Relaxed point defects in FeMnCo2S4 (I-4)

Each is one defect in a periodic cell, named by the atoms that it adds and removes. Nearby atoms may have rearranged, and its site needn't be the most stable one. Unless it was free, the lattice is the bulk crystal's, which may come from another functional.

One S vacancy (Co16Fe8Mn8S31, net moment 8 μB), relaxed in r2SCAN:
63
Lattice="-10.6048 0 0 5.3024 5.3024 10.7573 0 21.2096 21.5145" pbc="T T T"
S -3.94 1.28 1.309
Mn -5.287 2.636 2.715
Co -5.278 5.3 5.377
Co 0.008 5.298 5.382
S -6.552 3.949 6.69
S -1.249 3.942 6.702
Mn -7.974 5.305 8.029
Mn -2.61 5.343 8.055
S -6.625 6.726 9.407
S -1.302 6.717 9.435
S -9.31 9.21 9.413
S -4.057 9.223 9.415
Co -2.465 8.245 10.598
Fe -0.033 5.315 10.735
Co 2.608 7.941 10.751
Fe 0.013 10.581 10.754
S -6.709 9.324 12.017
S -1.33 9.34 12.149
S -9.219 11.897 12.071
S -3.899 11.887 12.08
Co -7.96 10.602 13.434
Co -2.622 10.635 13.468
Mn -5.288 13.215 13.451
Mn 5.078 8.217 13.684
S -3.875 9.344 14.848
S 1.384 9.334 14.825
S -6.667 11.842 14.813
S -1.319 11.889 14.833
S -4.037 14.627 14.875
Fe -7.939 13.258 16.126
Fe -2.651 13.298 16.101
Co -10.572 15.921 16.156
Co -5.33 15.925 16.187
S -4.033 11.981 17.412
S 1.28 11.968 17.448
S -1.254 14.551 17.433
S -6.586 14.548 17.469
Co -5.297 13.244 18.808
Co 0.004 13.264 18.787
Mn -2.638 15.901 18.808
Co -5.295 18.569 18.847
Mn 2.647 15.884 18.877
S -6.57 17.286 20.203
S -1.294 17.297 20.19
S -9.222 19.807 20.186
S -4.008 19.841 20.198
Fe 0.019 15.927 21.501
Co -2.667 18.549 21.503
Co 2.691 18.529 21.538
S -6.688 19.932 22.816
S -1.411 19.879 22.877
Mn -5.288 18.587 24.206
Co -2.674 21.24 24.197
Co 2.793 20.956 24.431
S -3.921 19.959 25.58
S -6.648 22.46 25.594
S -1.374 22.459 25.581
Fe 2.69 23.816 26.924
Fe -2.652 23.866 26.923
S 1.259 22.579 28.233
S -4.014 22.578 28.251
Co -5.308 23.88 29.59
Fe 4.89 26.099 31.838
